Relaxed structures from a DFT study of Ta on Mo's site at the 1/2⟨111⟩ edge dislocation in Mo (Im-3m)

They can include metastable forms and reference structures, such as a clean host or a free molecule. Learned potentials proposed many of the starting structures, and made any amorphous part.

The defect in the dipole's cell (Mo608Ta), relaxed in PBEsol with the first 428 atoms held:
609
Lattice="39.4671 0 0 0.48 30.9928 -2.5555 0 0 7.6665" pbc="T T T"
Mo 0.737 15.525 -1.279
Mo 19.166 15.548 -1.276
Mo 3.352 15.666 -1.283
Mo 16.553 15.688 -1.271
Mo 5.978 15.79 -1.285
Mo 13.926 15.808 -1.269
Mo 8.623 15.868 -1.281
Mo 11.278 15.875 -1.274
Mo 0.596 20.058 -1.292
Mo 3.249 20.169 -1.292
Mo 16.651 20.191 -1.264
Mo 5.921 20.255 -1.288
Mo 8.605 20.305 -1.281
Mo 11.294 20.31 -1.274
Mo 13.979 20.27 -1.267
Mo 39.84 24.508 -1.276
Mo 3.116 24.606 -1.279
Mo 16.776 24.633 -1.279
Mo 5.853 24.684 -1.278
Mo 8.585 24.732 -1.278
Mo 11.314 24.739 -1.277
Mo 14.043 24.704 -1.277
Mo 36.798 28.696 -1.271
Mo 39.632 28.833 -1.274
Mo 19.711 28.874 -1.284
Mo 2.982 28.958 -1.275
Mo 16.897 29.002 -1.282
Mo 5.782 29.067 -1.276
Mo 8.563 29.141 -1.276
Mo 14.105 29.103 -1.283
Mo 11.332 29.156 -1.281
Mo 7.921 9.15 -0.061
Mo 0.536 0.027 -0.001
Mo 17.433 0.123 -0.001
Mo 3.369 0.162 -0.002
Mo 6.193 0.287 -0.003
Mo 14.602 0.259 -0.001
Mo 8.998 0.365 -0.001
Mo 11.792 0.355 -0.001
Mo 26 4.092 0.002
Mo 28.751 4.053 -0.001
Mo 31.499 4.063 -0.003
Mo 34.255 4.121 -0.004
Mo 23.237 4.174 0.003
Mo 37.024 4.211 -0.005
Mo 0.342 4.321 -0.009
Mo 20.457 4.281 0.006
Mo 3.151 4.448 -0.015
Mo 17.654 4.41 0.012
Mo 6.005 4.602 -0.018
Mo 14.806 4.567 0.015
Mo 11.882 4.737 0
Mo 8.942 4.756 -0.001
Mo 26.061 8.509 -0.007
Mo 28.769 8.474 -0.003
Mo 31.477 8.481 0.001
Mo 34.185 8.527 0.005
Mo 23.36 8.578 -0.009
Mo 36.887 8.604 0.007
Mo 20.668 8.673 -0.008
Mo 39.581 8.703 0.005
Mo 2.783 8.817 0
Mo 17.996 8.785 -0.003
Mo 15.368 8.926 0.015
Mo 5.402 8.957 -0.021
Mo 10.372 9.237 0.008
Mo 36.768 13.08 0.011
Mo 20.845 13.179 -0.012
Mo 39.395 13.207 0.009
Mo 2.541 13.349 0.006
Mo 18.233 13.32 -0.008
Mo 5.145 13.5 0.004
Mo 15.631 13.474 -0.004
Mo 7.76 13.626 0.002
Mo 13.021 13.609 -0.001
Mo 10.391 13.67 0
Mo 39.271 17.75 -0.011
Mo 2.426 17.883 -0.013
Mo 5.066 17.995 -0.012
Mo 15.719 17.981 0.014
Mo 7.724 18.072 -0.007
Mo 10.396 18.096 0.002
Mo 13.065 18.064 0.01
Mo 39.064 22.264 -0.007
Mo 2.286 22.367 -0.008
Mo 15.813 22.448 0.007
Mo 4.986 22.452 -0.007
Mo 7.693 22.509 -0.004
Mo 10.401 22.529 0.001
Mo 13.109 22.507 0.004
Mo 38.8 26.642 0.008
Mo 2.124 26.756 0.004
Mo 4.898 26.854 0.002
Mo 7.657 26.924 0.001
Mo 10.407 26.95 0
Mo 13.156 26.926 -0.003
Mo 15.914 26.857 -0.004
Mo 35.763 30.797 -0.001
Mo 21.696 30.924 -0.001
Mo 38.594 30.931 -0.001
Mo 12.836 9.119 0.058
Mo 4.847 6.682 1.25
Mo 7.726 6.818 1.226
Mo 30.587 1.847 1.276
Mo 25.041 1.926 1.281
Mo 27.819 1.855 1.279
Mo 33.362 1.905 1.274
Mo 22.242 2.038 1.281
Mo 36.157 2.006 1.274
Mo 38.969 2.127 1.272
Mo 19.421 2.17 1.283
Mo 2.33 2.26 1.269
Mo 16.58 2.319 1.285
Mo 5.179 2.408 1.269
Mo 8.033 2.543 1.271
Mo 13.721 2.477 1.281
Mo 10.875 2.571 1.279
Mo 25.12 6.316 1.276
Mo 27.85 6.268 1.276
Mo 30.578 6.262 1.276
Mo 33.309 6.298 1.277
Mo 22.385 6.396 1.278
Mo 36.044 6.367 1.277
Mo 19.643 6.496 1.283
Mo 38.785 6.46 1.275
Mo 2.066 6.567 1.267
Mo 16.886 6.612 1.296
Mo 14.068 6.742 1.31
Mo 11.056 6.852 1.3
Mo 27.882 10.699 1.27
Mo 30.571 10.69 1.277
Mo 33.258 10.725 1.284
Mo 22.534 10.842 1.262
Mo 25.2 10.752 1.264
Mo 35.934 10.801 1.29
Mo 38.594 10.906 1.29
Mo 1.764 11.03 1.288
Mo 19.887 10.957 1.265
Mo 17.268 11.093 1.27
Mo 4.369 11.178 1.281
Mo 14.681 11.264 1.281
Mo 6.945 11.353 1.271
Mo 12.107 11.42 1.286
Mo 9.524 11.462 1.274
Mo 38.463 15.43 1.279
Mo 1.608 15.573 1.275
Mo 17.425 15.642 1.284
Mo 4.225 15.71 1.271
Mo 6.857 15.822 1.271
Mo 14.804 15.772 1.287
Mo 9.509 15.879 1.276
Mo 12.163 15.86 1.284
Mo 1.477 20.097 1.264
Mo 4.138 20.201 1.263
Mo 14.872 20.248 1.29
Mo 6.814 20.276 1.27
Mo 9.502 20.311 1.276
Mo 12.19 20.302 1.284
Mo 1.288 24.542 1.279
Mo 4.029 24.635 1.277
Mo 6.765 24.704 1.276
Mo 9.495 24.739 1.278
Mo 12.223 24.732 1.278
Mo 14.953 24.684 1.278
Mo 37.745 28.743 1.284
Mo 1.106 28.876 1.282
Mo 3.917 28.997 1.28
Mo 17.833 28.961 1.272
Mo 6.712 29.097 1.28
Mo 12.255 29.145 1.275
Mo 15.033 29.074 1.272
Mo 9.486 29.154 1.278
Mo 37.95 4.246 2.55
Mo 1.275 4.361 2.545
Mo 4.096 4.495 2.539
Mo 6.971 4.659 2.537
Mo 26.964 8.493 2.55
Mo 21.564 8.639 2.547
Mo 24.26 8.552 2.547
Mo 6.254 9.014 2.521
Mo 8.748 9.203 2.507
Mo 19.102 13.271 2.546
Mo 0.676 17.796 2.544
Mo 3.303 17.923 2.542
Mo 5.95 18.025 2.544
Mo 0.491 22.3 2.548
Mo 3.185 22.398 2.547
Mo 5.887 22.475 2.549
Mo 1.48 0.072 2.554
Mo 18.378 0.075 2.554
Mo 4.312 0.206 2.554
Mo 15.544 0.216 2.554
Mo 7.13 0.321 2.553
Mo 12.727 0.331 2.556
Mo 9.93 0.373 2.554
Mo 24.16 4.143 2.558
Mo 26.917 4.074 2.557
Mo 29.666 4.051 2.554
Mo 32.417 4.078 2.552
Mo 35.176 4.148 2.552
Mo 21.386 4.243 2.561
Mo 18.592 4.365 2.566
Mo 15.761 4.51 2.57
Mo 12.871 4.684 2.567
Mo 9.923 4.78 2.555
Mo 29.671 8.472 2.554
Mo 32.38 8.492 2.558
Mo 35.087 8.55 2.561
Mo 37.787 8.635 2.562
Mo 1.008 8.739 2.56
Mo 18.882 8.746 2.551
Mo 3.665 8.86 2.552
Mo 16.235 8.876 2.562
Mo 13.665 9.045 2.599
Mo 11.18 9.222 2.593
Mo 35.006 13.008 2.566
Mo 37.646 13.12 2.566
Mo 0.801 13.253 2.564
Mo 3.409 13.399 2.561
Mo 16.498 13.422 2.551
Mo 6.015 13.547 2.559
Mo 13.892 13.569 2.553
Mo 8.635 13.652 2.557
Mo 11.269 13.661 2.556
Mo 16.6 17.945 2.569
Mo 13.952 18.041 2.567
Mo 8.614 18.086 2.55
Mo 11.287 18.092 2.56
Mo 16.712 22.421 2.562
Mo 8.596 22.52 2.553
Mo 11.304 22.526 2.557
Mo 14.012 22.491 2.56
Mo 39.732 26.682 2.562
Mo 3.05 26.791 2.558
Mo 16.837 26.826 2.55
Mo 5.819 26.882 2.557
Mo 8.574 26.938 2.556
Mo 11.323 26.948 2.554
Mo 14.074 26.907 2.552
Mo 36.706 30.841 2.555
Mo 39.539 30.976 2.555
Mo 28.742 1.844 3.833
Mo 25.969 1.896 3.836
Mo 31.511 1.86 3.83
Mo 34.292 1.935 3.829
Mo 23.177 1.997 3.836
Mo 37.092 2.045 3.829
Mo 20.364 2.124 3.837
Mo 0.443 2.17 3.827
Mo 3.277 2.308 3.824
Mo 17.53 2.267 3.84
Mo 14.674 2.425 3.839
Mo 6.132 2.458 3.825
Mo 8.98 2.568 3.826
Mo 11.822 2.555 3.837
Mo 26.031 6.296 3.831
Mo 28.759 6.262 3.831
Mo 31.488 6.269 3.831
Mo 34.22 6.318 3.832
Mo 23.297 6.366 3.832
Mo 36.957 6.397 3.832
Mo 0.233 6.494 3.828
Mo 20.558 6.461 3.835
Mo 2.987 6.605 3.816
Mo 17.809 6.572 3.845
Mo 5.788 6.724 3.801
Mo 8.73 6.847 3.791
Mo 26.093 10.73 3.821
Mo 28.778 10.691 3.827
Mo 31.467 10.697 3.834
Mo 34.152 10.747 3.842
Mo 23.421 10.809 3.817
Mo 36.823 10.834 3.845
Mo 20.767 10.916 3.819
Mo 39.476 10.945 3.845
Mo 18.138 11.045 3.824
Mo 2.636 11.076 3.842
Mo 5.231 11.236 3.833
Mo 15.54 11.203 3.832
Mo 7.805 11.399 3.826
Mo 12.967 11.376 3.841
Mo 10.387 11.468 3.835
Mo 39.334 15.478 3.833
Mo 2.48 15.62 3.828
Mo 18.296 15.595 3.837
Mo 15.679 15.732 3.841
Mo 5.101 15.752 3.825
Mo 7.739 15.848 3.828
Mo 13.045 15.837 3.841
Mo 10.394 15.881 3.835
Mo 39.184 20.016 3.82
Mo 2.362 20.134 3.819
Mo 5.028 20.23 3.821
Mo 15.762 20.221 3.846
Mo 7.709 20.293 3.827
Mo 10.398 20.313 3.834
Mo 13.085 20.288 3.841
Mo 38.925 24.473 3.838
Mo 2.202 24.575 3.833
Mo 4.942 24.661 3.832
Mo 7.675 24.72 3.832
Mo 10.405 24.741 3.833
Mo 13.133 24.72 3.833
Mo 15.864 24.66 3.832
Mo 38.689 28.789 3.839
Mo 2.045 28.918 3.836
Mo 18.771 28.919 3.827
Mo 4.851 29.034 3.835
Mo 15.964 29.04 3.828
Mo 7.638 29.122 3.835
Mo 13.179 29.128 3.829
Mo 10.409 29.159 3.832
Mo 15.018 6.695 3.86
Mo 12.106 6.833 3.881
Mo 19.324 0.027 5.11
Mo 2.425 0.117 5.11
Mo 5.254 0.248 5.109
Mo 16.488 0.17 5.109
Mo 8.065 0.348 5.109
Mo 13.663 0.298 5.111
Mo 10.86 0.369 5.109
Mo 25.081 4.116 5.113
Mo 27.834 4.061 5.111
Mo 30.582 4.054 5.108
Mo 33.335 4.097 5.107
Mo 22.313 4.207 5.115
Mo 36.099 4.179 5.106
Mo 19.526 4.322 5.119
Mo 38.878 4.283 5.103
Mo 2.211 4.403 5.099
Mo 5.047 4.546 5.093
Mo 16.71 4.458 5.126
Mo 13.843 4.626 5.127
Mo 7.948 4.712 5.099
Mo 10.895 4.772 5.108
Mo 25.16 8.528 5.103
Mo 27.866 8.482 5.106
Mo 30.574 8.474 5.11
Mo 33.283 8.508 5.114
Mo 22.462 8.607 5.102
Mo 35.988 8.576 5.117
Mo 19.774 8.708 5.104
Mo 38.685 8.668 5.117
Mo 1.898 8.776 5.114
Mo 17.114 8.829 5.112
Mo 4.54 8.907 5.101
Mo 14.512 8.981 5.139
Mo 7.095 9.082 5.061
Mo 9.574 9.234 5.087
Mo 35.888 13.042 5.121
Mo 19.972 13.224 5.099
Mo 38.521 13.163 5.121
Mo 1.672 13.3 5.119
Mo 4.277 13.45 5.115
Mo 17.365 13.37 5.104
Mo 14.762 13.523 5.107
Mo 6.886 13.59 5.114
Mo 12.146 13.64 5.111
Mo 9.513 13.667 5.112
Mo 38.4 17.703 5.101
Mo 1.55 17.84 5.099
Mo 17.478 17.906 5.124
Mo 4.184 17.96 5.098
Mo 14.837 18.013 5.123
Mo 6.836 18.051 5.101
Mo 9.504 18.094 5.109
Mo 12.177 18.081 5.118
Mo 1.388 22.334 5.103
Mo 4.085 22.426 5.103
Mo 6.79 22.494 5.105
Mo 9.499 22.527 5.11
Mo 12.207 22.519 5.113
Mo 14.913 22.471 5.117
Mo 1.196 26.72 5.116
Mo 3.974 26.824 5.113
Mo 17.761 26.792 5.105
Mo 6.739 26.905 5.112
Mo 9.491 26.947 5.111
Mo 12.239 26.94 5.108
Mo 14.993 26.884 5.107
Mo 34.821 30.755 5.111
Mo 37.65 30.886 5.111
Mo 20.75 30.972 5.11
Mo 12.011 9.179 5.168
Mo 6.746 6.771 6.35
Mo 29.665 1.842 6.388
Mo 26.895 1.872 6.391
Mo 32.435 1.88 6.385
Mo 24.11 1.959 6.391
Mo 35.223 1.969 6.385
Mo 21.304 2.08 6.392
Mo 38.03 2.085 6.383
Mo 1.385 2.214 6.382
Mo 18.477 2.218 6.394
Mo 4.227 2.357 6.38
Mo 15.628 2.372 6.396
Mo 7.084 2.505 6.384
Mo 12.77 2.521 6.391
Mo 9.927 2.575 6.386
Mo 24.209 6.34 6.387
Mo 26.94 6.28 6.386
Mo 29.668 6.26 6.387
Mo 32.398 6.281 6.387
Mo 35.132 6.341 6.387
Mo 21.472 6.427 6.389
Mo 37.871 6.428 6.387
Mo 1.149 6.53 6.381
Mo 18.727 6.533 6.397
Mo 3.913 6.644 6.367
Mo 15.956 6.653 6.412
Mo 13.098 6.794 6.433
Mo 9.837 6.851 6.375
Mo 26.987 10.712 6.378
Mo 29.674 10.688 6.385
Mo 32.363 10.709 6.392
Mo 24.31 10.779 6.374
Mo 35.044 10.772 6.399
Mo 21.649 10.878 6.373
Mo 37.71 10.868 6.401
Mo 0.888 10.987 6.401
Mo 19.011 11 6.377
Mo 3.505 11.125 6.396
Mo 16.403 11.146 6.383
Mo 6.089 11.297 6.385
Mo 13.826 11.325 6.396
Mo 8.665 11.438 6.381
Mo 11.248 11.452 6.396
Mo 37.592 15.383 6.391
Mo 29.695 19.539 -1.284
Mo 27.115 19.626 -1.282
Mo 32.286 19.582 -1.27
Mo 24.541 19.804 -1.274
Mo 34.856 19.751 -1.278
Mo 37.444 19.923 -1.288
Mo 21.939 19.955 -1.269
Mo 19.307 20.082 -1.265
Mo 31.259 24.148 -1.253
Mo 27.912 24.221 -1.302
Mo 25.036 24.315 -1.303
Mo 22.258 24.427 -1.29
Mo 37.083 24.4 -1.262
Mo 19.513 24.536 -1.281
Mo 31.089 28.434 -1.275
Mo 28.244 28.457 -1.283
Mo 33.935 28.535 -1.274
Mo 25.386 28.588 -1.285
Mo 22.535 28.736 -1.286
Mo 34.27 24.271 -1.247
Mo 28.784 12.909 -0.007
Mo 31.457 12.914 0.003
Mo 26.12 12.962 -0.013
Mo 34.122 12.973 0.009
Mo 23.472 13.055 -0.015
Mo 28.81 17.34 0.001
Mo 31.44 17.344 -0.002
Mo 26.188 17.444 -0.001
Mo 34.064 17.443 -0.004
Mo 23.58 17.583 0.003
Mo 36.668 17.597 -0.007
Mo 20.974 17.729 0.008
Mo 18.355 17.863 0.012
Mo 28.927 21.803 -0.042
Mo 31.357 21.78 0.037
Mo 26.43 21.973 -0.036
Mo 33.842 21.973 0.037
Mo 23.843 22.128 -0.003
Mo 36.417 22.139 0.004
Mo 21.192 22.252 0.003
Mo 18.507 22.358 0.007
Mo 30.134 26.226 0.002
Mo 27.174 26.346 -0.014
Mo 33.08 26.326 0.011
Mo 24.296 26.501 -0.017
Mo 35.97 26.504 0.013
Mo 21.474 26.635 -0.012
Mo 18.685 26.755 -0.007
Mo 30.145 30.629 -0.001
Mo 27.344 30.676 -0.003
Mo 32.944 30.677 0
Mo 24.523 30.79 -0.001
Mo 28.945 24.169 1.241
Mo 25.979 24.276 1.246
Mo 27.909 15.147 1.27
Mo 30.564 15.118 1.277
Mo 25.269 15.231 1.268
Mo 33.215 15.175 1.284
Mo 35.848 15.287 1.284
Mo 22.649 15.36 1.271
Mo 20.037 15.5 1.277
Mo 30.564 19.531 1.274
Mo 27.98 19.591 1.267
Mo 33.143 19.635 1.281
Mo 25.401 19.746 1.278
Mo 35.714 19.815 1.273
Mo 22.811 19.909 1.285
Mo 20.188 20.042 1.289
Mo 38.313 19.971 1.265
Mo 17.539 20.156 1.291
Mo 32.312 24.175 1.323
Mo 35.217 24.318 1.302
Mo 23.178 24.389 1.26
Mo 38.005 24.437 1.287
Mo 20.426 24.501 1.272
Mo 17.687 24.602 1.276
Mo 29.192 28.436 1.272
Mo 26.337 28.543 1.273
Mo 32.034 28.453 1.283
Mo 34.888 28.586 1.282
Mo 23.482 28.689 1.269
Mo 20.648 28.83 1.27
Mo 27.006 12.937 2.545
Mo 24.353 13.021 2.541
Mo 21.72 13.137 2.542
Mo 34.933 17.492 2.549
Mo 37.535 17.649 2.547
Mo 29.746 21.772 2.521
Mo 27.257 21.908 2.484
Mo 24.712 22.082 2.539
Mo 28.156 26.294 2.548
Mo 25.245 26.453 2.536
Mo 22.409 26.593 2.541
Mo 19.613 26.716 2.547
Mo 29.675 12.905 2.552
Mo 32.348 12.927 2.561
Mo 29.683 17.333 2.556
Mo 27.056 17.396 2.554
Mo 32.317 17.366 2.553
Mo 24.449 17.535 2.556
Mo 21.844 17.681 2.562
Mo 19.229 17.82 2.566
Mo 32.187 21.833 2.605
Mo 34.691 22.036 2.577
Mo 22.079 22.213 2.558
Mo 37.297 22.185 2.552
Mo 19.405 22.324 2.561
Mo 31.108 26.237 2.554
Mo 34.052 26.386 2.571
Mo 36.917 26.553 2.568
Mo 31.077 30.635 2.554
Mo 25.467 30.747 2.554
Mo 28.281 30.651 2.554
Mo 33.88 30.711 2.556
Mo 22.636 30.88 2.554
Mo 28.793 15.127 3.828
Mo 31.448 15.13 3.835
Mo 26.147 15.198 3.823
Mo 34.096 15.206 3.84
Mo 23.52 15.314 3.826
Mo 36.722 15.333 3.838
Mo 20.907 15.453 3.831
Mo 28.845 19.55 3.818
Mo 31.427 19.55 3.833
Mo 26.264 19.691 3.828
Mo 34.001 19.688 3.835
Mo 23.676 19.856 3.837
Mo 36.577 19.871 3.824
Mo 21.065 20 3.844
Mo 18.424 20.12 3.846
Mo 26.939 24.242 3.785
Mo 30.047 24.151 3.826
Mo 24.102 24.353 3.808
Mo 21.342 24.464 3.826
Mo 18.599 24.57 3.83
Mo 30.141 28.429 3.831
Mo 27.292 28.494 3.829
Mo 32.984 28.489 3.838
Mo 24.431 28.64 3.825
Mo 35.841 28.64 3.84
Mo 21.591 28.784 3.825
Mo 33.303 24.217 3.874
Mo 36.154 24.36 3.853
Ta 28.106 21.876 5.041
Mo 27.894 12.921 5.102
Mo 30.566 12.905 5.111
Mo 33.235 12.948 5.119
Mo 25.235 12.989 5.098
Mo 22.596 13.097 5.097
Mo 30.564 17.329 5.111
Mo 27.931 17.364 5.111
Mo 33.192 17.4 5.108
Mo 25.314 17.481 5.111
Mo 35.801 17.544 5.105
Mo 22.712 17.633 5.116
Mo 20.102 17.775 5.12
Mo 30.596 21.748 5.114
Mo 25.551 22.026 5.084
Mo 35.557 22.089 5.121
Mo 22.962 22.171 5.11
Mo 38.179 22.227 5.106
Mo 20.297 22.289 5.116
Mo 17.611 22.39 5.118
Mo 29.153 26.253 5.11
Mo 32.092 26.269 5.113
Mo 26.2 26.4 5.09
Mo 35.015 26.447 5.126
Mo 23.35 26.548 5.095
Mo 37.86 26.598 5.121
Mo 20.542 26.677 5.101
Mo 29.214 30.635 5.109
Mo 26.407 30.709 5.109
Mo 32.009 30.651 5.11
Mo 23.581 30.834 5.109
Mo 33.028 21.893 5.165
Mo 29.678 15.12 6.386
Mo 32.333 15.147 6.393
Mo 27.027 15.168 6.38
Mo 34.973 15.245 6.396
Mo 24.396 15.275 6.38
Mo 21.777 15.405 6.384
